Relaxed crystal structures

NdScSe3 (Pnma), relaxed in r2SCAN+rVV10:
{"group": "Pnma", "cell": {"a": 7.966, "b": 3.901, "c": 15.676}, "sites": [["Sc", "4c", 0.0898, 0.25, 0.2229], ["Nd", "4c", 0.2561, 0.25, 0.9639], ["Se", "4c", 0.0139, 0.25, 0.3929], ["Se", "4c", 0.185, 0.25, 0.7756], ["Se", "4c", 0.3911, 0.25, 0.586]]}

NdScTe3 (Pnma), relaxed in r2SCAN+rVV10:
{"group": "Pnma", "cell": {"a": 8.615, "b": 4.144, "c": 16.987}, "sites": [["Sc", "4c", 0.0735, 0.25, 0.22], ["Nd", "4c", 0.2581, 0.25, 0.9643], ["Te", "4c", 0.0103, 0.25, 0.3938], ["Te", "4c", 0.1939, 0.25, 0.7769], ["Te", "4c", 0.3963, 0.25, 0.5855]]}

LaPrS3 (Pnma), relaxed in r2SCAN+rVV10:
{"group": "Pnma", "cell": {"a": 7.556, "b": 4.127, "c": 15.768}, "sites": [["La", "4c", 0.1435, 0.25, 0.2033], ["Pr", "4c", 0.2655, 0.25, 0.9554], ["S", "4c", 0.0098, 0.25, 0.3915], ["S", "4c", 0.1478, 0.25, 0.7806], ["S", "4c", 0.3731, 0.25, 0.5659]]}

NdScTe3 (Cmcm), relaxed in r2SCAN+rVV10:
{"group": "Cmcm", "cell": {"a": 4.225, "b": 13.728, "c": 10.483}, "sites": [["Nd", "4c", 0, 0.2513, 0.25], ["Sc", "4a", 0, 0, 0], ["Te", "4c", 0, 0.9211, 0.25], ["Te", "8f", 0, 0.3574, 0.5569]]}

NdTmTe3 (Pnma), relaxed in r2SCAN+rVV10:
{"group": "Pnma", "cell": {"a": 8.611, "b": 4.246, "c": 17.205}, "sites": [["Tm", "4c", 0.0872, 0.25, 0.2157], ["Nd", "4c", 0.2618, 0.25, 0.9627], ["Te", "4c", 0.009, 0.25, 0.3941], ["Te", "4c", 0.1853, 0.25, 0.7781], ["Te", "4c", 0.3924, 0.25, 0.5798]]}
